Relaxed structures: P4mm BaTiO3(100) on R3m MoS2(0001)

5 cells of BaTiO3(100) on 9 of MoS2(0001), with [011] along [10-10]; the film is strained by +1.1% and −3.0% in the plane and +1.7% along its normal. The learned potential PET-MAD placed the film on the substrate, for up to three pairs of terminations. DFT then relaxed up to 6 Å on each side of the interface, with the rest of the substrate held and the rest of the film rigid, and the same atoms of each slab alone.

The interface (25 Ba, 36 Mo, 75 O, 72 S and 25 Ti atoms), relaxed in r2SCAN+rVV10:
233
Lattice="0 5.5037 0 -14.299 -2.7519 0 0 0 56" pbc="T T F"
S -12.712 -1.825 6.79
S -9.535 -1.825 6.79
S -11.123 0.926 6.79
S -7.946 0.926 6.79
S -4.768 0.926 6.79
S -1.591 0.926 6.79
S -6.357 3.678 6.79
S -3.18 3.678 6.79
S -0.002 3.678 6.79
Mo -12.713 0.009 8.344
Mo -9.535 0.008 8.344
Mo -6.358 0.008 8.344
Mo -3.18 0.009 8.344
Mo -0.003 0.009 8.344
Mo -11.124 2.76 8.344
Mo -7.946 2.76 8.344
Mo -4.769 2.76 8.344
Mo -1.591 2.76 8.344
S -12.712 -1.824 9.898
S -9.535 -1.824 9.898
S -11.123 0.928 9.898
S -7.946 0.927 9.898
S -4.768 0.927 9.898
S -1.591 0.928 9.898
S -6.357 3.679 9.898
S -3.179 3.679 9.898
S -0.002 3.679 9.898
S -12.71 0 12.933
S -9.533 0 12.933
S -6.355 0 12.933
S -3.178 0 12.933
S 0 0 12.933
S -11.121 2.752 12.933
S -7.944 2.752 12.933
S -4.766 2.752 12.933
S -1.589 2.752 12.933
Mo -11.121 -0.917 14.487
Mo -7.944 -0.917 14.487
Mo -4.766 -0.917 14.487
Mo -12.71 1.835 14.487
Mo -9.533 1.835 14.487
Mo -6.355 1.835 14.487
Mo -3.178 1.835 14.487
Mo 0 1.835 14.487
Mo -1.589 4.586 14.487
S -12.71 0 16.042
S -9.533 0 16.042
S -6.355 0 16.042
S -3.178 0 16.042
S 0 0 16.042
S -11.121 2.752 16.042
S -7.944 2.752 16.042
S -4.766 2.752 16.042
S -1.589 2.752 16.042
S -11.121 -0.917 19.136
S -7.944 -0.917 19.136
S -4.766 -0.917 19.136
S -12.71 1.835 19.136
S -9.533 1.835 19.136
S -6.355 1.835 19.136
S -3.178 1.835 19.136
S 0 1.835 19.136
S -1.589 4.586 19.136
Mo -12.71 -1.835 20.69
Mo -9.533 -1.835 20.69
Mo -11.121 0.917 20.69
Mo -7.944 0.917 20.69
Mo -4.766 0.917 20.69
Mo -1.589 0.917 20.69
Mo -6.355 3.669 20.69
Mo -3.178 3.669 20.69
Mo 0 3.669 20.69
S -11.121 -0.917 22.245
S -7.944 -0.917 22.245
S -4.766 -0.917 22.245
S -12.71 1.835 22.245
S -9.533 1.835 22.245
S -6.355 1.835 22.245
S -3.178 1.835 22.245
S 0 1.835 22.245
S -1.589 4.586 22.245
S -12.701 -1.848 25.284
S -14.29 0.898 25.279
S -11.122 0.894 25.269
S -7.93 0.894 25.272
S -4.761 0.898 25.279
S -1.575 0.893 25.261
S -9.525 3.647 25.26
S -3.179 3.646 25.261
S -6.348 3.657 25.286
Mo -12.704 -0.018 26.839
Mo -9.529 -0.025 26.811
Mo -6.346 -0.016 26.841
Mo -3.16 -0.025 26.812
Mo -14.293 2.734 26.828
Mo -11.105 2.729 26.818
Mo -7.945 2.732 26.819
Mo -4.756 2.732 26.829
Mo -1.594 2.727 26.81
S -12.684 -1.861 28.389
S -11.107 0.901 28.372
S -7.952 0.902 28.367
S -4.729 0.898 28.381
S -1.576 0.9 28.37
S -9.525 3.648 28.38
S -6.361 3.642 28.387
S -0.026 3.648 28.374
S -3.174 3.65 28.376
O -13.768 -0.496 31.145
O -10.906 -0.525 31.113
O -8.05 -0.498 31.134
O -5.186 -0.527 31.138
O -13.763 2.232 31.15
O -8.05 2.235 31.142
O -2.335 2.23 31.11
O -10.905 2.262 31.119
O -5.189 2.259 31.142
O -2.332 5.011 31.108
Ti -12.136 -1.883 31.245
Ti -6.413 3.619 31.247
Ti -9.271 0.868 31.267
Ti -3.562 0.868 31.256
Ti -0.685 3.622 31.252
O -12.261 -1.883 33.12
Ba -12.209 0.867 33.097
O -9.413 0.865 33.116
Ba -6.49 0.867 33.102
O -3.683 0.866 33.113
Ba -0.772 0.868 33.097
Ba -9.35 3.619 33.1
O -6.552 3.62 33.128
Ba -3.628 3.618 33.094
O -0.839 3.619 33.117
O -13.72 -0.499 35.144
O -10.859 -0.518 35.148
O -8.002 -0.498 35.148
O -5.137 -0.518 35.146
O -13.72 2.233 35.144
O -8.002 2.231 35.147
O -2.281 2.232 35.147
O -10.859 2.251 35.147
O -5.138 2.251 35.145
O -2.281 5.004 35.148
Ti -12.128 -1.886 35.192
Ti -9.269 0.865 35.205
Ti -3.549 0.865 35.202
Ti -6.407 3.617 35.189
Ti -0.69 3.617 35.196
O -12.259 -1.884 37.114
O -9.399 0.868 37.114
O -3.679 0.868 37.114
O -6.539 3.62 37.114
O -0.819 3.62 37.114
Ba -12.194 0.864 37.19
Ba -6.474 0.864 37.19
Ba -0.755 0.864 37.19
Ba -9.334 3.615 37.19
Ba -3.614 3.615 37.19
O -13.721 -0.493 39.173
O -10.874 -0.51 39.172
O -8.001 -0.493 39.173
O -5.154 -0.51 39.172
O -13.734 2.242 39.172
O -8.014 2.242 39.172
O -2.294 2.242 39.172
O -10.861 2.259 39.173
O -5.141 2.259 39.173
O -2.282 5.011 39.173
Ti -12.117 -1.881 39.264
Ti -9.257 0.871 39.264
Ti -3.537 0.871 39.264
Ti -6.397 3.623 39.264
Ti -0.677 3.623 39.264
O -12.259 -1.884 41.159
Ba -12.194 0.864 41.236
O -9.399 0.868 41.159
Ba -6.474 0.864 41.236
O -3.679 0.868 41.159
Ba -0.755 0.864 41.236
Ba -9.334 3.615 41.236
O -6.539 3.62 41.159
Ba -3.614 3.615 41.236
O -0.819 3.62 41.159
O -13.721 -0.493 43.218
O -10.874 -0.51 43.218
O -8.001 -0.493 43.218
O -5.154 -0.51 43.218
O -13.734 2.242 43.218
O -8.014 2.242 43.218
O -2.294 2.242 43.218
O -10.861 2.259 43.218
O -5.141 2.259 43.218
O -2.282 5.011 43.218
Ti -12.117 -1.881 43.309
Ti -9.257 0.871 43.309
Ti -3.537 0.871 43.309
Ti -6.397 3.623 43.309
Ti -0.677 3.623 43.309
O -12.244 -1.883 45.226
Ba -12.196 0.872 45.243
O -9.384 0.869 45.226
Ba -6.476 0.872 45.243
O -3.665 0.869 45.226
Ba -0.756 0.872 45.243
Ba -9.336 3.624 45.243
O -6.525 3.621 45.226
Ba -3.616 3.623 45.243
O -0.805 3.621 45.226
Ti -12.189 -1.884 47.332
O -13.673 -0.503 47.294
O -10.812 -0.51 47.294
O -7.954 -0.503 47.294
O -5.092 -0.51 47.294
Ti -9.329 0.868 47.332
Ti -3.61 0.868 47.332
O -13.671 2.242 47.294
O -10.814 2.249 47.294
O -7.952 2.242 47.294
O -5.094 2.249 47.294
O -2.232 2.242 47.294
Ti -6.47 3.62 47.332
Ti -0.75 3.62 47.332
O -2.234 5.001 47.294
O -12.242 -1.882 49.216
Ba -12.199 0.871 49.189
O -9.382 0.87 49.216
Ba -6.48 0.871 49.189
O -3.663 0.87 49.216
Ba -0.76 0.871 49.189
Ba -9.34 3.623 49.189
O -6.522 3.622 49.216
Ba -3.62 3.623 49.189
O -0.803 3.622 49.216

The strained slab of P4mm BaTiO3(100) alone (25 Ba, 75 O and 25 Ti atoms), relaxed in r2SCAN+rVV10:
125
Lattice="0 5.5037 0 -14.299 -2.7519 0 0 0 32" pbc="T T F"
O -13.774 -0.5 6.952
O -10.915 -0.53 6.951
O -8.055 -0.499 6.951
O -5.195 -0.528 6.951
O -13.774 2.222 6.951
O -8.055 2.222 6.951
O -2.335 2.223 6.951
O -10.914 2.252 6.951
O -5.195 2.254 6.951
O -2.335 5.005 6.952
Ti -12.14 -1.891 7.087
Ti -9.28 0.862 7.087
Ti -3.56 0.862 7.087
Ti -6.42 3.615 7.087
Ti -0.701 3.613 7.087
O -12.268 -1.89 8.948
Ba -12.213 0.861 8.919
O -9.408 0.862 8.948
Ba -6.493 0.862 8.919
O -3.689 0.863 8.948
Ba -0.773 0.861 8.919
Ba -9.353 3.614 8.919
O -6.548 3.615 8.948
Ba -3.633 3.614 8.919
O -0.829 3.614 8.948
Ti -12.128 -1.89 11.025
O -13.721 -0.504 10.976
O -10.861 -0.523 10.976
O -8.001 -0.504 10.976
O -5.141 -0.523 10.976
Ti -9.268 0.862 11.025
Ti -3.549 0.862 11.025
O -13.721 2.229 10.976
O -10.861 2.248 10.976
O -8.001 2.229 10.976
O -5.142 2.248 10.976
O -2.281 2.229 10.976
Ti -6.408 3.614 11.025
Ti -0.689 3.613 11.025
O -2.282 5 10.976
O -12.26 -1.887 12.943
O -9.4 0.864 12.943
O -3.68 0.864 12.943
O -6.54 3.616 12.943
O -0.82 3.616 12.943
Ba -12.195 0.86 13.019
Ba -6.475 0.86 13.019
Ba -0.755 0.86 13.019
Ba -9.335 3.612 13.019
Ba -3.615 3.612 13.019
O -13.722 -0.496 15.002
O -10.875 -0.514 15.001
O -8.002 -0.497 15.002
O -5.155 -0.514 15.001
O -13.735 2.238 15.001
O -8.015 2.238 15.001
O -2.295 2.238 15.001
O -10.862 2.255 15.002
O -5.142 2.255 15.002
O -2.283 5.007 15.002
Ti -12.117 -1.885 15.092
Ti -9.258 0.867 15.092
Ti -3.538 0.867 15.092
Ti -6.398 3.619 15.092
Ti -0.678 3.619 15.092
O -12.26 -1.887 16.988
O -9.4 0.864 16.988
O -3.68 0.864 16.988
O -6.54 3.616 16.988
O -0.82 3.616 16.988
Ba -12.195 0.86 17.064
Ba -6.475 0.86 17.064
Ba -0.755 0.86 17.064
Ba -9.335 3.612 17.064
Ba -3.615 3.612 17.064
O -13.722 -0.496 19.047
O -10.875 -0.514 19.046
O -8.002 -0.497 19.047
O -5.155 -0.514 19.046
O -13.735 2.238 19.046
O -8.015 2.238 19.046
O -2.295 2.238 19.046
O -10.862 2.255 19.047
O -5.142 2.255 19.047
O -2.283 5.007 19.047
Ti -12.117 -1.885 19.138
Ti -9.258 0.867 19.138
Ti -3.538 0.867 19.138
Ti -6.398 3.619 19.138
Ti -0.678 3.619 19.138
O -12.245 -1.886 21.055
Ba -12.197 0.868 21.072
O -9.385 0.865 21.055
Ba -6.477 0.868 21.072
O -3.666 0.865 21.055
Ba -0.757 0.868 21.072
Ba -9.337 3.62 21.072
O -6.526 3.617 21.055
Ba -3.617 3.62 21.072
O -0.806 3.617 21.055
O -13.674 -0.507 23.123
O -10.812 -0.514 23.123
O -7.955 -0.506 23.123
O -5.093 -0.514 23.123
O -13.672 2.238 23.123
O -10.815 2.245 23.123
O -7.953 2.238 23.123
O -5.095 2.245 23.123
O -2.233 2.238 23.123
O -2.235 4.997 23.123
Ti -12.19 -1.888 23.161
Ti -9.33 0.864 23.161
Ti -3.611 0.864 23.161
Ti -6.471 3.616 23.161
Ti -0.751 3.616 23.161
O -12.243 -1.886 25.045
Ba -12.2 0.867 25.017
O -9.383 0.866 25.045
Ba -6.481 0.867 25.017
O -3.663 0.866 25.045
Ba -0.761 0.867 25.017
Ba -9.341 3.619 25.017
O -6.523 3.618 25.045
Ba -3.621 3.619 25.017
O -0.804 3.618 25.045

The interface (25 Ba, 36 Mo, 75 O, 72 S and 25 Ti atoms), relaxed in r2SCAN+rVV10:
233
Lattice="0 5.5037 0 -14.299 -2.7519 0 0 0 56" pbc="T T F"
S -12.712 -1.825 6.588
S -9.535 -1.825 6.588
S -11.123 0.926 6.588
S -7.946 0.926 6.588
S -4.768 0.926 6.588
S -1.591 0.926 6.588
S -6.357 3.678 6.588
S -3.18 3.678 6.588
S -0.002 3.678 6.588
Mo -12.713 0.009 8.142
Mo -9.535 0.008 8.142
Mo -6.358 0.008 8.142
Mo -3.18 0.009 8.142
Mo -0.003 0.009 8.142
Mo -11.124 2.76 8.142
Mo -7.946 2.76 8.142
Mo -4.769 2.76 8.142
Mo -1.591 2.76 8.142
S -12.712 -1.824 9.696
S -9.535 -1.824 9.696
S -11.123 0.928 9.696
S -7.946 0.927 9.696
S -4.768 0.927 9.696
S -1.591 0.928 9.696
S -6.357 3.679 9.696
S -3.179 3.679 9.696
S -0.002 3.679 9.696
S -12.71 0 12.731
S -9.533 0 12.731
S -6.355 0 12.731
S -3.178 0 12.731
S 0 0 12.731
S -11.121 2.752 12.731
S -7.944 2.752 12.731
S -4.766 2.752 12.731
S -1.589 2.752 12.731
Mo -11.121 -0.917 14.285
Mo -7.944 -0.917 14.285
Mo -4.766 -0.917 14.285
Mo -12.71 1.835 14.285
Mo -9.533 1.835 14.285
Mo -6.355 1.835 14.285
Mo -3.178 1.835 14.285
Mo 0 1.835 14.285
Mo -1.589 4.586 14.285
S -12.71 0 15.841
S -9.533 0 15.841
S -6.355 0 15.841
S -3.178 0 15.841
S 0 0 15.841
S -11.121 2.752 15.841
S -7.944 2.752 15.841
S -4.766 2.752 15.841
S -1.589 2.752 15.841
S -11.121 -0.917 18.934
S -7.944 -0.917 18.934
S -4.766 -0.917 18.934
S -12.71 1.835 18.934
S -9.533 1.835 18.934
S -6.355 1.835 18.934
S -3.178 1.835 18.934
S 0 1.835 18.934
S -1.589 4.586 18.934
Mo -12.71 -1.835 20.488
Mo -9.533 -1.835 20.488
Mo -11.121 0.917 20.488
Mo -7.944 0.917 20.488
Mo -4.766 0.917 20.488
Mo -1.589 0.917 20.488
Mo -6.355 3.669 20.488
Mo -3.178 3.669 20.488
Mo 0 3.669 20.488
S -11.121 -0.917 22.043
S -7.944 -0.917 22.043
S -4.766 -0.917 22.043
S -12.71 1.835 22.043
S -9.533 1.835 22.043
S -6.355 1.835 22.043
S -3.178 1.835 22.043
S 0 1.835 22.043
S -1.589 4.586 22.043
S -12.707 -1.839 25.11
S -14.29 0.913 25.111
S -11.115 0.911 25.107
S -7.937 0.912 25.109
S -4.763 0.912 25.111
S -1.584 0.907 25.111
S -9.528 3.663 25.107
S -6.353 3.664 25.111
S -3.177 3.664 25.109
Mo -12.702 -0.006 26.664
Mo -9.526 -0.006 26.661
Mo -6.35 -0.005 26.666
Mo -3.176 -0.006 26.666
Mo -14.293 2.747 26.666
Mo -11.118 2.746 26.661
Mo -7.941 2.745 26.664
Mo -4.765 2.745 26.665
Mo -1.583 2.744 26.664
S -12.704 -1.843 28.221
S -14.289 0.907 28.217
S -11.108 0.916 28.219
S -7.94 0.908 28.222
S -4.759 0.912 28.225
S -1.589 0.909 28.226
S -9.535 3.667 28.218
S -6.354 3.658 28.217
S -3.176 3.669 28.217
Ba -11.766 -0.475 31.388
O -8.945 -0.472 31.383
Ba -6.048 -0.466 31.386
O -3.224 -0.471 31.382
O -11.804 2.279 31.383
Ba -8.907 2.277 31.388
O -6.083 2.275 31.381
Ba -3.188 2.272 31.388
O -0.367 2.276 31.382
Ba -0.327 5.037 31.386
O -10.377 -1.853 33.299
O -13.236 -1.845 33.299
Ti -8.883 -0.473 33.287
Ti -3.163 -0.474 33.286
O -13.236 0.899 33.297
O -10.376 0.907 33.299
O -7.517 0.898 33.3
O -4.656 0.907 33.301
O -1.797 0.898 33.301
Ti -11.744 2.279 33.287
Ti -6.023 2.281 33.287
Ti -0.305 2.28 33.287
O -7.516 3.658 33.297
O -4.657 3.65 33.298
O -1.796 3.658 33.299
Ba -11.762 -0.473 35.325
O -8.947 -0.476 35.339
Ba -6.043 -0.472 35.325
O -3.228 -0.476 35.339
O -11.807 2.276 35.339
Ba -8.903 2.279 35.325
O -6.087 2.277 35.338
Ba -3.183 2.278 35.325
O -0.367 2.277 35.339
Ba -0.323 5.031 35.325
O -10.418 -1.854 37.294
O -13.266 -1.837 37.295
O -13.278 0.897 37.294
O -10.406 0.915 37.295
O -7.559 0.897 37.294
O -4.686 0.915 37.295
O -1.839 0.897 37.294
O -4.699 3.649 37.294
O -7.546 3.666 37.295
O -1.826 3.667 37.295
Ti -8.801 -0.474 37.386
Ti -3.082 -0.474 37.386
Ti -11.661 2.278 37.386
Ti -5.941 2.278 37.386
Ti -0.222 2.278 37.386
O -8.944 -0.476 39.281
O -3.224 -0.476 39.281
O -11.803 2.276 39.281
O -6.084 2.276 39.281
O -0.364 2.276 39.281
Ba -11.739 -0.481 39.357
Ba -6.019 -0.481 39.357
Ba -8.879 2.271 39.357
Ba -3.159 2.271 39.357
Ba -0.299 5.023 39.357
O -10.418 -1.854 41.34
O -13.266 -1.837 41.34
O -13.278 0.897 41.34
O -10.406 0.915 41.34
O -7.559 0.897 41.34
O -4.686 0.915 41.34
O -1.839 0.897 41.34
O -4.699 3.649 41.34
O -7.546 3.666 41.34
O -1.826 3.667 41.34
Ti -8.801 -0.474 41.431
Ti -3.082 -0.474 41.431
Ti -11.661 2.278 41.431
Ti -5.941 2.278 41.431
Ti -0.222 2.278 41.431
O -8.944 -0.476 43.327
O -3.224 -0.476 43.327
O -11.803 2.276 43.327
O -6.084 2.276 43.327
O -0.364 2.276 43.327
Ba -11.739 -0.481 43.403
Ba -6.019 -0.481 43.403
Ba -8.879 2.271 43.403
Ba -3.159 2.271 43.403
Ba -0.299 5.023 43.403
O -10.394 -1.867 45.364
O -13.255 -1.841 45.363
Ti -8.816 -0.48 45.389
Ti -3.096 -0.48 45.389
O -13.254 0.884 45.364
O -10.395 0.911 45.363
O -7.534 0.884 45.364
O -4.676 0.911 45.363
O -1.815 0.884 45.364
Ti -11.675 2.272 45.389
Ti -5.956 2.272 45.389
Ti -0.236 2.272 45.389
O -4.675 3.636 45.364
O -7.536 3.663 45.363
O -1.816 3.663 45.363
Ba -11.74 -0.477 47.443
O -8.937 -0.478 47.359
Ba -6.021 -0.477 47.443
O -3.218 -0.478 47.359
O -11.797 2.274 47.359
Ba -8.88 2.274 47.443
O -6.077 2.274 47.359
Ba -3.161 2.275 47.443
O -0.358 2.274 47.359
Ba -0.301 5.026 47.443
Ti -8.783 -0.478 49.273
Ti -3.063 -0.478 49.273
Ti -11.642 2.273 49.273
Ti -5.923 2.273 49.273
Ti -0.203 2.273 49.273
O -10.45 -1.875 49.386
O -13.309 -1.835 49.386
O -13.31 0.877 49.386
O -10.449 0.917 49.386
O -7.59 0.877 49.386
O -4.73 0.917 49.386
O -1.871 0.877 49.386
O -4.73 3.629 49.386
O -7.59 3.669 49.386
O -1.87 3.669 49.386

The strained slab of P4mm BaTiO3(100) alone (25 Ba, 75 O and 25 Ti atoms), relaxed in r2SCAN+rVV10:
125
Lattice="0 5.5037 0 -14.299 -2.7519 0 0 0 32" pbc="T T F"
Ba -11.772 -0.48 7.029
O -8.945 -0.479 7
Ba -6.052 -0.48 7.029
O -3.226 -0.479 7
O -11.805 2.272 7
Ba -8.911 2.272 7.029
O -6.085 2.273 7
Ba -3.192 2.272 7.03
O -0.366 2.273 7
Ba -0.333 5.024 7.029
O -13.237 -1.851 8.921
O -10.377 -1.859 8.921
Ti -8.888 -0.479 8.917
Ti -3.169 -0.479 8.918
O -13.237 0.893 8.921
O -10.377 0.901 8.921
O -7.517 0.893 8.921
O -4.657 0.901 8.921
O -1.798 0.893 8.921
Ti -11.748 2.273 8.917
Ti -6.028 2.272 8.918
Ti -0.309 2.272 8.917
O -4.657 3.644 8.921
O -7.517 3.653 8.921
O -1.797 3.653 8.921
Ba -11.763 -0.479 10.95
O -8.948 -0.48 10.956
Ba -6.044 -0.479 10.95
O -3.228 -0.48 10.956
O -11.808 2.271 10.956
Ba -8.904 2.273 10.95
O -6.088 2.271 10.956
Ba -3.184 2.273 10.95
O -0.369 2.271 10.956
Ba -0.324 5.025 10.95
O -10.421 -1.86 12.915
O -13.268 -1.842 12.916
O -13.28 0.892 12.915
O -10.408 0.909 12.916
O -7.561 0.892 12.915
O -4.688 0.909 12.916
O -1.841 0.892 12.915
O -4.701 3.644 12.915
O -7.548 3.661 12.916
O -1.828 3.661 12.916
Ti -8.803 -0.479 13.007
Ti -3.084 -0.479 13.007
Ti -11.663 2.273 13.007
Ti -5.943 2.273 13.007
Ti -0.224 2.273 13.007
O -8.946 -0.482 14.902
O -3.226 -0.481 14.902
O -11.805 2.27 14.902
O -6.086 2.27 14.902
O -0.366 2.27 14.902
Ba -11.74 -0.486 14.978
Ba -6.021 -0.486 14.978
Ba -8.881 2.266 14.978
Ba -3.161 2.266 14.978
Ba -0.301 5.018 14.978
O -10.421 -1.86 16.96
O -13.268 -1.842 16.961
O -13.28 0.892 16.96
O -10.408 0.909 16.961
O -7.561 0.892 16.96
O -4.688 0.909 16.961
O -1.841 0.892 16.96
O -4.701 3.644 16.96
O -7.548 3.661 16.961
O -1.828 3.661 16.961
Ti -8.803 -0.479 17.052
Ti -3.084 -0.479 17.052
Ti -11.663 2.273 17.052
Ti -5.943 2.273 17.052
Ti -0.224 2.273 17.052
O -8.946 -0.482 18.947
O -3.226 -0.481 18.947
O -11.805 2.27 18.947
O -6.086 2.27 18.947
O -0.366 2.27 18.947
Ba -11.74 -0.486 19.023
Ba -6.021 -0.486 19.023
Ba -8.881 2.266 19.023
Ba -3.161 2.266 19.023
Ba -0.301 5.018 19.023
O -10.396 -1.873 20.984
O -13.257 -1.846 20.984
Ti -8.818 -0.485 21.009
Ti -3.098 -0.485 21.009
O -13.256 0.879 20.984
O -10.397 0.906 20.984
O -7.536 0.879 20.984
O -4.678 0.906 20.984
O -1.817 0.879 20.984
Ti -11.677 2.267 21.009
Ti -5.958 2.267 21.009
Ti -0.238 2.267 21.009
O -4.677 3.631 20.984
O -7.538 3.658 20.984
O -1.818 3.658 20.984
O -8.939 -0.483 22.979
O -3.22 -0.483 22.979
O -11.799 2.268 22.979
O -6.079 2.268 22.979
O -0.36 2.268 22.979
Ba -11.742 -0.483 23.064
Ba -6.023 -0.483 23.064
Ba -8.882 2.269 23.064
Ba -3.163 2.269 23.064
Ba -0.303 5.021 23.064
Ti -8.784 -0.484 24.894
Ti -3.065 -0.484 24.894
Ti -11.644 2.268 24.894
Ti -5.925 2.268 24.894
Ti -0.205 2.268 24.894
O -10.452 -1.88 25.007
O -13.311 -1.84 25.007
O -13.312 0.872 25.007
O -10.451 0.912 25.007
O -7.592 0.872 25.007
O -4.732 0.912 25.007
O -1.873 0.872 25.007
O -4.732 3.624 25.007
O -7.592 3.664 25.007
O -1.872 3.664 25.007
